Relaxed structures from a DFT study of SnCl2 adsorbed on hydroxylated α-Al2O3(0001), with 15.3 bridging OH per nm²

They can include metastable forms and reference structures, such as a clean host or a free molecule. Learned potentials proposed many of the starting structures, and made any amorphous part.

The free adsorbate (2 Cl and 1 Sn atoms), relaxed in r2SCAN+rVV10:
3
pbc="F F F"
Sn -0.764 0.609 -0.348
Cl -0.582 -1.75 -0.238
Cl 1.346 1.141 0.586

A slab (49 Al, 2 Cl, 21 H, 84 O and 1 Sn atoms), relaxed in r2SCAN+rVV10 with the first 35 atoms held:
157
Lattice="12.5758 0 0 -6.2879 10.891 0 0 0 28" pbc="T T F"
Al 0.001 0 5
Al 8.085 1.556 5
Al 3.594 3.112 5
Al -0.897 4.668 5
Al 7.187 6.224 5
Al 2.696 7.78 5
Al -1.796 9.335 5
O 11.002 0.59 5.137
O 1.299 1.069 5.137
O 3.871 1.453 5.137
O 6.511 2.146 5.137
O 9.383 2.625 5.137
O -0.621 3.009 5.137
O 2.019 3.702 5.137
O 4.892 4.181 5.137
O 7.464 4.565 5.137
O -2.472 5.258 5.137
O 0.401 5.737 5.137
O 2.972 6.121 5.137
O 5.612 6.814 5.137
O -4.091 7.293 5.137
O -1.519 7.677 5.137
O 1.121 8.369 5.137
O 3.994 8.848 5.137
O 6.565 9.233 5.137
O -3.37 9.925 5.137
O -0.498 10.404 5.137
O 2.074 10.789 5.137
Al 5.391 1.038 6.002
Al 0.899 2.594 6.002
Al 8.984 4.149 6.002
Al 4.492 5.705 6.002
Al 0.001 7.261 6.002
Al -4.49 8.817 6.002
Al 3.594 10.373 6.002
Al 2.696 0.52 6.279
Al 10.778 2.077 6.28
Al 6.29 3.631 6.283
Al 1.797 5.188 6.282
Al -2.694 6.741 6.281
Al 5.39 8.296 6.281
Al 0.9 9.854 6.28
O 4.276 0.067 7.28
O 6.79 0.56 7.28
O 9.598 0.932 7.277
O -0.215 1.622 7.276
O 2.298 2.115 7.282
O 5.106 2.49 7.28
O 7.869 3.176 7.282
O 10.383 3.67 7.278
O 0.613 4.045 7.278
O 3.378 4.735 7.282
O 5.891 5.228 7.284
O 8.699 5.597 7.276
O -1.114 6.29 7.28
O 1.4 6.784 7.278
O 4.21 7.157 7.282
O 6.968 7.843 7.282
O -3.094 8.338 7.276
O -0.283 8.714 7.277
O 2.481 9.401 7.282
O 4.992 9.89 7.276
O -4.778 10.265 7.275
Al -1.796 9.333 8.143
Al 6.284 10.889 8.131
Al 8.091 1.556 8.153
Al 3.595 3.119 8.155
Al -0.901 4.669 8.155
Al 7.192 6.219 8.155
Al 2.698 7.777 8.154
Al 5.397 1.041 8.606
Al 0.89 2.601 8.607
Al 8.984 4.149 8.617
Al 4.494 5.708 8.621
Al -0.003 7.263 8.614
Al -4.498 8.802 8.609
Al 3.59 10.37 8.613
O 11.187 0.483 9.45
O 8.363 0.123 9.466
O 1.108 0.949 9.451
O 3.875 1.68 9.462
O 6.696 2.034 9.468
O 9.202 2.518 9.472
O -0.623 3.231 9.464
O 2.2 3.592 9.466
O 4.703 4.073 9.473
O 7.461 4.781 9.47
O -2.287 5.145 9.469
O 0.218 5.632 9.462
O 2.974 6.348 9.468
O 5.796 6.704 9.489
O 8.296 7.171 9.453
O -1.525 7.906 9.456
O 1.304 8.262 9.465
O 3.81 8.744 9.474
O 6.561 9.445 9.475
O -3.194 9.828 9.452
O -0.686 10.304 9.468
Al 2.703 0.538 10.322
Al 10.787 2.074 10.399
Al 6.283 3.621 10.4
Al 1.802 5.196 10.391
Al -2.695 6.743 10.406
Al 5.375 8.284 10.429
Al 0.904 9.86 10.397
Al 8.065 1.577 10.725
Al 3.564 3.124 10.741
Al -0.907 4.685 10.726
Al 7.177 6.224 10.724
Al 2.662 7.805 10.724
Al -1.793 9.35 10.707
Al 6.26 10.881 10.678
O -0.357 1.532 11.544
O -2.968 8.264 11.525
O 6.93 0.451 11.604
O 9.602 1.108 11.591
O 2.405 1.963 11.593
H 1.498 2.328 11.577
O 5.095 2.633 11.572
O 7.659 3.093 11.63
O -2.035 3.551 11.608
O 0.642 4.218 11.572
O 3.166 4.648 11.629
O 6.04 5.097 11.617
O 8.708 5.779 11.591
O -1.327 6.204 11.618
O 1.54 6.674 11.607
O 4.185 7.335 11.606
O 6.787 7.766 11.574
O -0.27 8.886 11.56
O 2.27 9.329 11.626
H -4.564 9.469 11.573
O 5.144 9.785 11.598
H 3.018 9.95 11.648
O -4.747 10.434 11.637
O -2.243 10.881 11.614
H 4.78 0.628 11.684
H 8.403 3.718 11.657
H 3.926 5.251 11.675
H -0.591 6.835 11.673
H 1.917 6.404 12.447
H 7.288 0.174 12.451
H -0.523 1.387 12.492
H 9.691 1.374 12.507
H 5.232 2.859 12.493
H -1.726 3.369 12.497
H 0.781 4.49 12.479
H 6.413 4.808 12.453
H 8.893 6.037 12.496
H 4.284 7.649 12.505
H 6.891 7.899 12.522
H -2.978 8.14 12.483
H -0.107 9.054 12.487
H 5.351 9.751 12.538
Sn 2.309 0.23 13.621
Cl -4.206 8.612 14.277
Cl -0.179 0.503 14.352

A slab (49 Al, 2 Cl, 21 H, 84 O and 1 Sn atoms), relaxed in r2SCAN+rVV10 with the first 35 atoms held:
157
Lattice="12.5758 0 0 -6.2879 10.891 0 0 0 28" pbc="T T F"
Al 0.001 0 5
Al 8.085 1.556 5
Al 3.594 3.112 5
Al -0.897 4.668 5
Al 7.187 6.224 5
Al 2.696 7.78 5
Al -1.796 9.335 5
O 11.002 0.59 5.137
O 1.299 1.069 5.137
O 3.871 1.453 5.137
O 6.511 2.146 5.137
O 9.383 2.625 5.137
O -0.621 3.009 5.137
O 2.019 3.702 5.137
O 4.892 4.181 5.137
O 7.464 4.565 5.137
O -2.472 5.258 5.137
O 0.401 5.737 5.137
O 2.972 6.121 5.137
O 5.612 6.814 5.137
O -4.091 7.293 5.137
O -1.519 7.677 5.137
O 1.121 8.369 5.137
O 3.994 8.848 5.137
O 6.565 9.233 5.137
O -3.37 9.925 5.137
O -0.498 10.404 5.137
O 2.074 10.789 5.137
Al 5.391 1.038 6.002
Al 0.899 2.594 6.002
Al 8.984 4.149 6.002
Al 4.492 5.705 6.002
Al 0.001 7.261 6.002
Al -4.49 8.817 6.002
Al 3.594 10.373 6.002
Al 2.695 0.521 6.278
Al 10.78 2.076 6.281
Al 6.29 3.631 6.281
Al 1.796 5.189 6.281
Al -2.694 6.74 6.282
Al 5.39 8.297 6.282
Al 0.901 9.854 6.281
O 4.273 0.066 7.283
O 6.79 0.557 7.276
O 9.602 0.931 7.28
O -0.217 1.623 7.279
O 2.296 2.117 7.273
O 5.105 2.486 7.275
O 7.872 3.175 7.279
O 10.381 3.673 7.275
O 0.612 4.047 7.279
O 3.375 4.736 7.276
O 5.891 5.227 7.274
O 8.699 5.601 7.28
O -1.117 6.294 7.285
O 1.397 6.785 7.279
O 4.209 7.157 7.279
O 6.973 7.843 7.282
O -3.092 8.339 7.283
O -0.285 8.713 7.282
O 2.482 9.4 7.282
O 4.997 9.892 7.281
O -4.774 10.266 7.281
Al 0.001 0.003 8.147
Al 3.591 3.116 8.142
Al -1.793 9.335 8.147
Al 8.091 1.552 8.151
Al -0.901 4.668 8.156
Al 7.186 6.216 8.152
Al 2.697 7.778 8.156
Al 5.394 1.044 8.604
Al 0.887 2.607 8.61
Al 8.985 4.143 8.614
Al 4.488 5.707 8.61
Al -0.002 7.264 8.618
Al -4.494 8.807 8.605
Al 3.598 10.371 8.618
O 4.713 4.072 9.444
O 8.367 0.118 9.465
O 11.2 0.47 9.474
O 1.116 0.967 9.453
O 3.86 1.685 9.452
O 6.704 2.029 9.453
O 9.21 2.515 9.469
O -0.633 3.236 9.457
O 2.203 3.593 9.465
O 7.46 4.777 9.461
O -2.288 5.146 9.466
O 0.212 5.635 9.469
O 2.969 6.353 9.457
O 5.799 6.693 9.466
O 8.296 7.186 9.477
O -1.53 7.912 9.478
O 1.303 8.264 9.471
O 3.815 8.743 9.473
O 6.576 9.439 9.476
O -3.193 9.82 9.477
O -0.686 10.304 9.466
Al 2.695 0.549 10.332
Al 10.792 2.07 10.407
Al 6.293 3.604 10.4
Al 1.803 5.205 10.398
Al -2.696 6.737 10.379
Al 5.395 8.276 10.4
Al 0.907 9.855 10.399
Al 8.072 1.571 10.718
Al 3.609 3.169 10.708
Al -0.908 4.687 10.731
Al 7.15 6.188 10.725
Al 2.678 7.805 10.733
Al -1.804 9.384 10.715
Al 6.287 10.869 10.717
O -0.378 1.522 11.538
O 5.115 2.632 11.524
O 0.645 4.224 11.55
O 4.076 0.06 11.595
O 6.925 0.45 11.586
H 4.837 0.674 11.588
O 9.599 1.101 11.589
H 1.543 2.459 11.6
O 7.671 3.087 11.616
O -2.026 3.556 11.627
H 8.422 3.702 11.64
O 3.175 4.672 11.594
O 6.016 5.077 11.589
O 8.715 5.785 11.556
O -1.339 6.231 11.616
O 1.537 6.685 11.6
O 4.217 7.317 11.568
O -3.003 8.309 11.631
O -0.295 8.895 11.581
O 2.267 9.323 11.631
O 5.182 9.747 11.623
O -4.725 10.564 11.625
O 2.438 2.054 11.651
H 3.925 5.286 11.664
H -0.575 6.831 11.655
O 6.749 7.693 11.658
H 7.597 8.146 11.708
H 3.005 9.954 11.677
H -4.316 9.704 11.792
H 7.231 0.227 12.467
H 9.696 1.393 12.496
H -0.306 1.704 12.486
H 5.176 2.795 12.478
H -1.698 3.383 12.514
H 0.781 4.27 12.502
H 6.259 4.807 12.478
H 8.911 5.886 12.486
H 1.851 6.391 12.459
H 4.382 7.523 12.487
H -2.641 8.012 12.471
H -0.102 9.114 12.492
H 5.543 9.482 12.472
Sn 2.631 1.1 13.694
Cl 0.543 2.538 14.278
Cl 4.28 2.841 14.444

A slab (49 Al, 2 Cl, 21 H, 84 O and 1 Sn atoms), relaxed in r2SCAN+rVV10 with the first 35 atoms held:
157
Lattice="12.5758 0 0 -6.2879 10.891 0 0 0 28" pbc="T T F"
Al 0.001 0 5
Al 8.085 1.556 5
Al 3.594 3.112 5
Al -0.897 4.668 5
Al 7.187 6.224 5
Al 2.696 7.78 5
Al -1.796 9.335 5
O 11.002 0.59 5.137
O 1.299 1.069 5.137
O 3.871 1.453 5.137
O 6.511 2.146 5.137
O 9.383 2.625 5.137
O -0.621 3.009 5.137
O 2.019 3.702 5.137
O 4.892 4.181 5.137
O 7.464 4.565 5.137
O -2.472 5.258 5.137
O 0.401 5.737 5.137
O 2.972 6.121 5.137
O 5.612 6.814 5.137
O -4.091 7.293 5.137
O -1.519 7.677 5.137
O 1.121 8.369 5.137
O 3.994 8.848 5.137
O 6.565 9.233 5.137
O -3.37 9.925 5.137
O -0.498 10.404 5.137
O 2.074 10.789 5.137
Al 5.391 1.038 6.002
Al 0.899 2.594 6.002
Al 8.984 4.149 6.002
Al 4.492 5.705 6.002
Al 0.001 7.261 6.002
Al -4.49 8.817 6.002
Al 3.594 10.373 6.002
Al 2.695 0.521 6.279
Al 10.779 2.074 6.281
Al 6.29 3.631 6.28
Al 1.798 5.189 6.281
Al -2.695 6.741 6.282
Al 5.39 8.298 6.282
Al 0.9 9.853 6.281
O 4.275 0.065 7.277
O 6.788 0.553 7.274
O 9.599 0.928 7.279
O -0.217 1.623 7.283
O 2.296 2.117 7.279
O 5.106 2.487 7.271
O 7.873 3.177 7.274
O 10.385 3.67 7.277
O 0.612 4.046 7.283
O 3.376 4.734 7.277
O 5.893 5.229 7.276
O 8.701 5.603 7.277
O -1.114 6.29 7.285
O 1.397 6.781 7.281
O 4.208 7.156 7.279
O 6.972 7.848 7.282
O -3.094 8.343 7.282
O -0.284 8.711 7.281
O 2.479 9.397 7.282
O 4.994 9.89 7.28
O -4.777 10.273 7.286
Al 3.597 3.114 8.146
Al -1.792 9.338 8.14
Al 12.567 0 8.155
Al 8.088 1.55 8.151
Al -0.903 4.668 8.154
Al 7.191 6.224 8.153
Al 2.696 7.777 8.156
Al 5.401 1.038 8.603
Al 0.89 2.609 8.605
Al 8.982 4.142 8.61
Al 4.495 5.709 8.61
Al -0.003 7.259 8.619
Al -4.493 8.817 8.61
Al 3.586 10.366 8.622
O 3.875 1.676 9.448
O 6.709 2.035 9.434
O 4.717 4.072 9.446
O 8.351 0.108 9.467
O 11.194 0.465 9.471
O 1.103 0.987 9.474
O 9.201 2.507 9.454
O -0.624 3.227 9.479
O 2.205 3.591 9.471
O 7.467 4.785 9.457
O -2.289 5.144 9.461
O 0.217 5.622 9.478
O 2.973 6.345 9.459
O 5.798 6.701 9.47
O 8.292 7.189 9.471
O -1.539 7.897 9.462
O 1.299 8.252 9.475
O 3.812 8.739 9.473
O 6.579 9.452 9.482
O -3.187 9.842 9.474
O -0.694 10.296 9.471
Al 2.687 0.579 10.342
Al 10.757 2.05 10.389
Al 6.312 3.614 10.388
Al 1.816 5.187 10.379
Al -2.708 6.734 10.398
Al 5.397 8.292 10.407
Al 0.899 9.84 10.432
Al 0.009 0.015 10.738
Al 8.054 1.559 10.721
Al 3.643 3.154 10.72
Al -0.924 4.685 10.721
Al 7.149 6.199 10.726
Al 2.673 7.798 10.73
Al -1.807 9.338 10.692
O 5.161 2.648 11.504
O 4.121 0.028 11.649
O 6.89 0.451 11.559
H 4.922 0.599 11.59
O 9.587 1.075 11.557
O -0.469 1.514 11.642
O 2.562 2.014 11.641
O 7.681 3.088 11.604
O 10.513 3.553 11.586
H 8.442 3.69 11.636
O 0.621 4.155 11.616
O 3.173 4.656 11.608
O 6.02 5.081 11.585
O 8.705 5.783 11.569
O -1.337 6.21 11.616
O 1.54 6.646 11.601
O 4.212 7.324 11.572
O -3.026 8.29 11.577
O -0.305 8.874 11.57
O 2.261 9.306 11.633
H -4.346 9.629 11.582
O 5.19 9.771 11.622
O -4.692 10.534 11.608
H 0.104 2.283 11.726
H 3.919 5.277 11.668
H -0.606 6.847 11.678
O 6.732 7.689 11.671
H 2.985 9.949 11.683
H 1.758 2.518 11.809
H 7.58 8.128 11.799
H 6.972 0.349 12.512
H 9.751 1.268 12.48
H 5.35 2.595 12.451
H -1.818 3.334 12.486
H 0.736 4.544 12.487
H 6.302 4.789 12.454
H 8.893 5.975 12.488
H 1.908 6.409 12.456
H 4.381 7.548 12.487
H -2.729 8.166 12.5
H -0.232 9.035 12.516
H 5.534 9.527 12.484
Sn 3.253 0.389 13.727
Cl 5.459 1.468 14.32
Cl -2.081 8.987 14.364
